Relaxed surfaces of H3La3Ge4Sc2Mg2Sr (P4/nmm)

Miller indices refer to the conventional cell with roughly a = 4.3 Å, c = 33.2 Å. A slab's termination, or an adsorbate's site, needn't be the most stable one. Unless it was free, the lattice is the bulk crystal's, which may come from another functional.

A (001) slab (8 Ge, 6 H, 6 La, 4 Mg, 4 Sc and 2 Sr atoms), relaxed in r2SCAN:
30
Lattice="4.3534 0 0 0 4.3534 0 0 0 46.1438" pbc="T T F"
Sr 1.088 1.088 7.813
Ge 3.265 3.265 8.767
Mg 3.265 1.088 10.496
Mg 1.088 3.265 10.496
Ge 1.088 1.088 12.188
La 3.265 3.265 13.422
H 3.265 1.088 14.575
H 1.088 3.265 14.575
La 1.088 1.088 15.762
Ge 3.265 3.265 16.951
Sc 3.265 1.088 18.81
Sc 1.088 3.265 18.81
Ge 3.265 3.265 20.655
La 1.088 1.088 21.882
H 3.265 1.088 23.072
H 1.088 3.265 23.072
La 3.265 3.265 24.262
Ge 1.088 1.088 25.489
Sc 3.265 1.088 27.334
Sc 1.088 3.265 27.334
Ge 1.088 1.088 29.193
La 3.265 3.265 30.382
H 3.265 1.088 31.569
H 1.088 3.265 31.569
La 1.088 1.088 32.722
Ge 3.265 3.265 33.955
Mg 3.265 1.088 35.648
Mg 1.088 3.265 35.648
Ge 1.088 1.088 37.376
Sr 3.265 3.265 38.331

A (113) slab (32 Ge, 24 H, 24 La, 16 Mg, 16 Sc and 8 Sr atoms), relaxed in r2SCAN with the first 48 atoms held:
120
Lattice="6.1566 0 0 3.0783 34.2723 0 0 0 28.8475" pbc="T T F"
Ge 3.078 16.755 12.049
H 4.617 22.772 12.134
H 7.696 22.772 12.134
Ge 6.157 29.038 12.289
Sc 1.539 1.62 12.609
Sc 4.617 1.62 12.609
La 3.078 7.215 12.576
La 3.078 30.223 12.621
Ge 6.157 8.407 12.91
Ge 6.157 20.059 12.973
La 3.078 21.251 13.307
Sc 4.617 26.846 13.274
Sc 7.696 26.846 13.274
La 6.157 32.515 13.262
Ge 3.078 33.7 13.594
H 1.539 5.694 13.749
H 4.617 5.694 13.749
Ge 3.078 11.711 13.834
La 6.157 23.494 13.934
Mg 4.617 18.013 13.999
Mg 7.696 18.013 13.999
Sr 6.157 12.614 14.087
Ge 3.078 24.639 14.255
H 4.617 30.954 14.424
H 7.696 30.954 14.424
Ge 6.157 2.998 14.593
Mg 1.539 9.624 14.848
Mg 4.617 9.624 14.848
Sr 3.078 15.022 14.761
La 3.078 4.143 14.913
Ge 6.157 15.925 15.013
H 4.617 21.942 15.099
H 7.696 21.942 15.099
Ge 3.078 28.209 15.254
La 6.157 6.386 15.541
Sc 1.539 0.791 15.573
Sc 4.617 0.791 15.573
La 6.157 29.394 15.585
Ge 3.078 7.578 15.874
Ge 3.078 19.229 15.938
Sc 4.617 26.016 16.238
Sc 7.696 26.016 16.238
La 3.078 31.686 16.227
La 6.157 20.421 16.271
Ge 6.157 32.871 16.558
H 1.539 4.865 16.713
H 4.617 4.865 16.713
Ge 6.157 10.882 16.799
H 1.384 7.186 8.177
Ge 6.092 4.52 8.849
H 4.526 32.449 8.901
La 3.004 5.944 9.124
Ge 3.036 29.755 9.491
H 4.661 23.489 9.566
Sc 4.592 2.519 9.73
Sc 1.487 2.574 9.733
La 6.206 8.113 9.73
La 6.082 31.095 9.779
Ge 3.1 9.064 9.993
Ge 3.027 20.991 10.113
La 6.098 22.007 10.429
Sc 7.689 27.73 10.386
Sc 4.58 27.78 10.39
La 3.106 33.273 10.439
Ge 3.093 0.228 10.536
Sr 3.078 13.307 10.71
H 1.485 6.53 10.839
H 4.639 6.533 10.817
Ge 6.156 12.632 10.935
Mg 4.497 18.94 11.004
Mg 7.776 18.917 11.03
La 3.121 24.195 11.031
Ge 6.181 25.486 11.2
H 4.634 31.772 11.522
H 7.658 31.77 11.493
Ge 3.064 3.841 11.623
Sr 6.152 15.741 11.727
Mg 1.546 10.476 11.775
Mg 4.625 10.474 11.786
La 6.139 5.017 12.005
La 3.094 22.652 16.824
Mg 4.628 17.193 17.024
Mg 7.672 17.198 17.033
Sr 3.079 11.803 17.152
Ge 6.17 23.81 17.224
H 7.677 30.141 17.326
H 4.66 30.145 17.356
Ge 3.054 2.155 17.634
Sr 6.151 14.174 17.729
La 6.124 3.354 17.763
Mg 1.545 8.782 17.862
Mg 4.636 8.776 17.86
H 4.671 21.138 18.024
H 7.676 21.133 18
Ge 3.068 15.155 18.091
Ge 6.144 27.413 18.316
La 3.131 5.498 18.426
La 3.052 28.644 18.41
Sc 7.741 34.13 18.459
Sc 4.621 34.182 18.466
Ge 6.194 6.658 18.908
Ge 6.136 18.449 19.062
La 3.057 19.669 19.124
Sc 4.635 25.142 19.123
Sc 7.756 25.084 19.107
La 6.233 30.817 19.071
H 4.635 4.073 19.257
Ge 3.122 32.15 19.359
La 6.231 21.796 19.749
Ge 3.101 10.016 19.999
Mg 4.693 16.276 20.049
Mg 7.608 16.28 20.048
Ge 3.134 23.091 19.991
H 7.789 29.465 19.952
Sr 6.171 11.041 20.137
H 7.814 20.498 20.646
Mg 1.676 7.769 20.701
Mg 4.529 7.763 20.698
Ge 6.156 14.194 20.952
Sr 3.081 13.386 21.053

A (100) slab (24 Ge, 18 H, 18 La, 12 Mg, 12 Sc and 6 Sr atoms), relaxed in r2SCAN:
90
Lattice="4.3534 0 0 0 33.0047 0 0 0 26.5235" pbc="T T F"
Sr 1.088 17.567 7.624
Mg 3.265 20.78 7.636
Mg 3.265 12.852 7.692
Sc 3.265 4.336 7.76
Ge 1.088 14.333 7.839
Ge 1.088 22.241 7.84
Sc 3.265 28.811 7.794
H 3.265 24.624 7.939
La 1.088 25.472 7.934
H 3.265 0.056 8.025
La 1.088 32.229 8.032
Ge 1.088 2.492 8.08
Ge 1.088 6.17 8.135
H 3.265 8.564 8.136
La 1.088 9.394 8.16
Ge 3.265 18.635 9.65
Mg 1.088 20.384 9.787
Ge 3.265 26.906 9.798
Sc 1.088 28.791 9.834
Ge 3.265 30.669 9.818
Ge 3.265 10.923 9.934
Mg 1.088 12.597 9.942
Sr 3.265 15.256 10.013
La 3.265 23.283 9.974
H 1.088 24.453 9.984
H 1.088 0.137 10.112
La 3.265 1.358 10.114
Sc 1.088 4.308 10.081
La 3.265 7.249 10.199
H 1.088 8.46 10.235
Sr 1.088 17.727 12.047
Sc 3.265 28.763 11.964
Mg 3.265 20.357 12.059
Ge 1.088 21.998 12.111
H 3.265 24.489 12.113
La 1.088 25.703 12.079
H 3.265 0.015 12.209
Mg 3.265 12.632 12.202
La 1.088 31.837 12.159
Ge 1.088 2.459 12.344
H 3.265 8.568 12.337
La 1.088 9.716 12.292
Ge 1.088 14.349 12.273
Sc 3.265 4.276 12.405
Ge 1.088 6.118 12.391
Ge 3.265 26.887 14.133
Sc 1.088 28.728 14.119
La 3.265 23.289 14.232
H 1.088 24.437 14.187
Ge 3.265 30.546 14.179
Ge 3.265 18.656 14.25
Mg 1.088 20.372 14.321
H 1.088 32.989 14.315
La 3.265 1.168 14.364
La 3.265 7.301 14.444
H 1.088 8.516 14.411
Ge 3.265 11.007 14.412
Mg 1.088 12.648 14.464
Sr 3.265 15.278 14.476
Sc 1.088 4.242 14.559
H 3.265 24.545 16.289
La 1.088 25.756 16.324
Sc 3.265 28.697 16.442
La 1.088 31.647 16.409
H 3.265 32.867 16.411
H 3.265 8.552 16.539
La 1.088 9.722 16.549
Sr 1.088 17.748 16.51
Mg 3.265 20.408 16.582
Ge 1.088 22.081 16.59
Ge 1.088 2.335 16.705
Sc 3.265 4.213 16.69
Ge 1.088 6.099 16.726
Mg 3.265 12.62 16.736
Ge 1.088 14.37 16.873
La 3.265 23.611 18.363
H 1.088 24.44 18.388
Ge 3.265 26.835 18.389
Ge 3.265 30.513 18.444
La 3.265 0.775 18.492
H 1.088 32.948 18.498
La 3.265 7.533 18.59
H 1.088 8.381 18.584
Sc 1.088 4.193 18.73
Ge 3.265 10.764 18.683
Ge 3.265 18.672 18.684
Mg 1.088 20.153 18.832
Sc 1.088 28.669 18.763
Mg 1.088 12.225 18.888
Sr 3.265 15.438 18.899

A (101) slab (24 Ge, 18 H, 18 La, 12 Mg, 12 Sc and 6 Sr atoms), relaxed in r2SCAN with the first 30 atoms held:
90
Lattice="4.3534 0 0 0 33.2905 0 0 0 28.2383" pbc="T T F"
Sr 1.088 14.409 12.136
La 3.265 31.115 12.144
H 1.088 32.294 12.3
Ge 3.265 1.404 12.616
Ge 1.088 17.818 12.586
Mg 3.265 19.54 12.813
Sc 1.088 3.234 12.857
Ge 3.265 5.079 13.101
La 1.088 22.447 13.196
H 3.265 23.585 13.346
H 1.088 7.428 13.411
La 3.265 8.567 13.561
Ge 1.088 25.935 13.656
Mg 1.088 11.473 13.944
Sc 3.265 27.78 13.9
Ge 1.088 29.61 14.141
Ge 3.265 13.195 14.171
H 3.265 32.01 14.458
Sr 3.265 16.604 14.621
La 1.088 33.189 14.613
Sc 3.265 2.949 15.015
Mg 1.088 19.256 14.971
Ge 3.265 20.935 15.192
La 1.088 5.973 15.414
H 1.088 23.301 15.504
H 3.265 7.143 15.569
La 3.265 24.471 15.659
Ge 1.088 9.509 15.881
Mg 3.265 11.188 16.102
Sc 1.088 27.495 16.058
Sr 1.088 15.195 7.754
La 3.265 31.939 8.145
H 1.088 32.761 8.148
Sc 1.088 3.812 8.337
Ge 1.088 18.334 8.255
Mg 3.265 19.816 8.276
Ge 3.265 1.906 8.436
Ge 3.265 5.631 8.911
La 1.088 23.214 9.128
H 3.265 24.044 9.164
H 1.088 8.016 9.252
La 3.265 8.809 9.392
Sc 3.265 28.251 9.382
Mg 1.088 12.171 9.535
Ge 1.088 26.463 9.492
Ge 3.265 13.789 9.565
Ge 1.088 30.146 9.693
Sr 3.265 17.172 10.305
H 3.265 32.632 10.275
La 1.088 0.555 10.354
Mg 1.088 19.834 10.537
Sc 3.265 3.522 10.598
Ge 3.265 21.492 10.719
La 1.088 6.427 11.109
H 3.265 7.653 11.338
H 1.088 23.908 11.281
Ge 1.088 10.156 11.406
La 3.265 25.11 11.386
Mg 3.265 11.775 11.693
Sc 1.088 28.071 11.657
La 3.265 30.496 16.409
Sr 1.088 13.816 16.517
H 1.088 31.686 16.523
Ge 3.265 0.823 16.974
Ge 1.088 17.192 17.135
Sc 1.088 2.679 17.197
Mg 3.265 18.953 17.242
Ge 3.265 4.503 17.476
La 1.088 21.855 17.479
H 1.088 6.917 17.632
H 3.265 23.006 17.597
La 3.265 8.103 17.836
Ge 1.088 25.392 18.006
Sc 3.265 27.238 18.178
Mg 1.088 10.958 18.398
Ge 1.088 29.09 18.411
Ge 3.265 12.613 18.596
H 3.265 31.596 18.631
La 1.088 32.496 18.661
Sr 3.265 15.9 19.043
Sc 3.265 2.374 19.261
Mg 1.088 19.053 19.439
Ge 3.265 20.527 19.436
La 1.088 5.704 19.551
H 3.265 6.504 19.692
H 1.088 22.962 19.671
La 3.265 23.811 19.732
Ge 1.088 8.853 20.077
Sc 1.088 27.128 20.202
Mg 3.265 10.408 20.409

A (102) slab (24 Ge, 18 H, 18 La, 12 Mg, 12 Sc and 6 Sr atoms), relaxed in r2SCAN with the first 34 atoms held:
90
Lattice="4.3534 0 0 0 34.1338 0 0 0 28.0658" pbc="T T F"
Ge 3.265 11.898 11.827
La 1.088 21.198 12.029
La 1.088 4.576 12.147
La 3.265 29.93 12.082
H 3.265 22.309 12.322
H 3.265 5.718 12.448
H 1.088 31.08 12.385
Sr 3.265 15.222 12.704
Ge 1.088 24.6 12.927
Ge 3.265 33.421 13.003
Ge 1.088 8.025 13.057
Mg 1.088 17.808 13.386
Sc 3.265 26.399 13.401
Sc 1.088 1.072 13.473
Mg 3.265 9.663 13.489
Ge 3.265 19.446 13.818
Ge 3.265 2.871 13.948
Ge 1.088 28.184 13.872
Sr 1.088 12.249 14.171
H 1.088 21.754 14.427
H 3.265 30.525 14.49
H 1.088 5.162 14.553
La 3.265 22.895 14.728
La 3.265 6.273 14.846
La 1.088 31.675 14.793
Ge 1.088 15.573 15.048
Mg 3.265 17.253 15.491
Sc 1.088 25.844 15.506
Sc 3.265 0.517 15.578
Mg 1.088 9.108 15.593
Ge 3.265 10.787 16.036
La 1.088 20.088 16.239
La 3.265 28.819 16.291
La 1.088 3.465 16.356
La 1.088 22.557 8.126
H 3.265 23.35 8.21
La 3.265 31.243 8.226
La 1.088 5.856 8.264
H 1.088 32.065 8.318
H 3.265 6.664 8.407
Sr 3.265 16.417 8.367
Ge 3.265 0.291 8.95
Ge 1.088 8.991 8.922
Ge 1.088 25.655 8.867
Sc 3.265 27.445 8.989
Sc 1.088 2.079 9.071
Mg 3.265 10.419 9.08
Mg 1.088 19.115 9.148
Ge 3.265 20.61 9.448
Ge 1.088 29.291 9.537
Ge 3.265 3.925 9.591
Sr 1.088 13.23 9.873
H 1.088 22.909 10.332
H 3.265 31.669 10.419
H 1.088 6.288 10.454
Ge 1.088 16.752 10.635
La 3.265 24.09 10.591
La 3.265 7.426 10.722
La 1.088 32.838 10.66
Mg 3.265 18.411 11.226
Sc 1.088 26.979 11.22
Sc 3.265 1.626 11.295
Mg 1.088 10.192 11.339
H 3.265 21.213 16.473
H 1.088 29.973 16.536
H 3.265 4.586 16.589
Sr 3.265 14.086 16.975
Ge 1.088 23.513 17.181
Ge 3.265 32.317 17.247
Ge 1.088 6.844 17.261
Sc 3.265 25.342 17.586
Sc 1.088 0.015 17.657
Mg 3.265 8.579 17.728
Mg 1.088 16.833 17.695
Ge 3.265 18.445 18.014
Ge 3.265 1.795 18.126
Ge 1.088 27.139 18.05
H 1.088 20.871 18.545
H 3.265 29.648 18.623
H 1.088 4.242 18.675
La 3.265 21.733 18.693
La 1.088 30.576 18.74
La 3.265 5.196 18.797
Sr 1.088 11.252 19.03
Ge 1.088 14.584 19.262
Sc 1.088 24.953 19.573
Sc 3.265 33.743 19.647
Mg 3.265 16.13 19.721
Mg 1.088 7.915 19.906
Ge 3.265 9.214 20.341

A (113) slab (32 Ge, 24 H, 24 La, 16 Mg, 16 Sc and 8 Sr atoms), relaxed in r2SCAN:
120
Lattice="6.1566 0 0 3.0783 34.2723 0 0 0 27.4343" pbc="T T F"
Ge 6.157 20.372 7.966
Sc 4.616 26.752 8.256
Sc 7.697 26.752 8.256
La 3.078 21.203 8.436
La 6.157 32.648 8.395
Sr 6.157 12.682 8.574
Ge 3.078 33.896 8.623
Ge 3.078 11.876 8.708
Mg 4.706 18.203 8.722
Mg 7.607 18.203 8.722
H 1.34 5.4 9.018
H 4.817 5.4 9.018
Ge 3.078 24.533 9.039
La 6.157 23.39 9.053
Ge 6.157 2.459 9.183
H 4.858 30.967 9.303
H 7.456 30.967 9.303
Sr 3.078 15.01 9.435
Mg 1.627 9.811 9.634
Mg 4.529 9.811 9.634
Ge 6.157 16.048 9.613
La 3.078 4.197 9.705
H 4.575 21.931 10.143
H 7.738 21.931 10.143
Ge 3.078 28.15 10.094
La 6.157 6.491 10.432
Sc 1.51 0.746 10.531
Sc 4.646 0.746 10.531
La 6.157 29.343 10.501
Ge 3.078 7.675 10.629
Ge 3.078 19.208 10.742
La 3.078 31.603 10.958
Sc 4.625 25.996 11.12
Sc 7.689 25.996 11.12
La 6.157 20.401 11.254
Ge 6.157 32.832 11.422
H 1.517 4.85 11.491
H 4.639 4.85 11.491
Ge 6.157 10.916 11.607
Mg 4.623 17.179 11.729
Mg 7.69 17.179 11.729
Sr 3.078 11.861 11.942
La 3.078 22.666 11.897
Ge 6.157 23.785 12.133
H 4.609 30.115 12.228
H 7.705 30.115 12.228
Ge 3.078 2.195 12.372
Sr 6.157 14.193 12.424
La 6.157 3.296 12.677
Mg 1.556 8.864 12.656
Mg 4.601 8.864 12.656
Ge 3.078 15.109 12.734
H 4.582 21.062 12.996
H 7.731 21.062 12.996
Ge 6.157 27.389 13.097
La 3.078 5.635 13.275
La 3.078 28.573 13.401
Sc 4.613 34.199 13.387
Sc 7.701 34.199 13.387
Ge 6.157 6.819 13.68
Ge 6.157 18.329 13.755
Sc 4.622 25.222 14.048
Sc 7.691 25.222 14.048
La 6.157 30.847 14.033
La 3.078 19.513 14.16
Ge 3.078 32.031 14.337
H 1.574 4.086 14.438
H 4.582 4.086 14.438
Ge 3.078 10.04 14.7
Mg 1.556 16.285 14.778
Mg 4.601 16.285 14.778
La 6.157 21.852 14.758
Sr 6.157 10.955 15.01
Ge 3.078 22.953 15.062
H 4.626 29.305 15.206
H 7.687 29.305 15.206
Ge 6.157 1.364 15.302
La 3.078 2.482 15.537
Sr 3.078 13.288 15.492
Mg 1.534 7.969 15.705
Mg 4.623 7.969 15.705
Ge 6.157 14.233 15.827
H 4.639 20.298 15.943
H 7.674 20.298 15.943
Ge 3.078 26.588 16.012
La 6.157 4.747 16.18
Sc 4.61 33.424 16.314
Sc 7.703 33.424 16.314
La 6.157 27.817 16.476
Ge 3.078 5.94 16.693
Ge 3.078 17.473 16.806
Sc 4.646 24.402 16.904
Sc 7.667 24.402 16.904
La 3.078 30.077 16.933
La 6.157 18.657 17.002
H 1.581 3.217 17.291
H 4.575 3.217 17.291
Ge 6.157 31.27 17.34
La 3.078 20.952 17.729
Ge 6.157 9.1 17.821
Mg 1.627 15.337 17.8
Mg 4.53 15.337 17.8
Sr 3.078 10.138 17.999
H 4.377 28.453 18.131
H 7.936 28.453 18.131
Ge 6.157 22.689 18.251
Ge 3.078 0.615 18.395
La 6.157 1.758 18.381
H 4.817 19.748 18.416
H 7.497 19.748 18.416
Mg 1.45 6.945 18.713
Mg 4.706 6.945 18.713
Ge 3.078 13.272 18.726
Ge 6.157 25.525 18.812
Sr 6.157 12.467 18.861
La 3.078 3.945 18.998
La 3.078 26.772 19.039
Sc 4.619 32.669 19.178
Sc 7.694 32.669 19.178
Ge 6.157 4.776 19.468
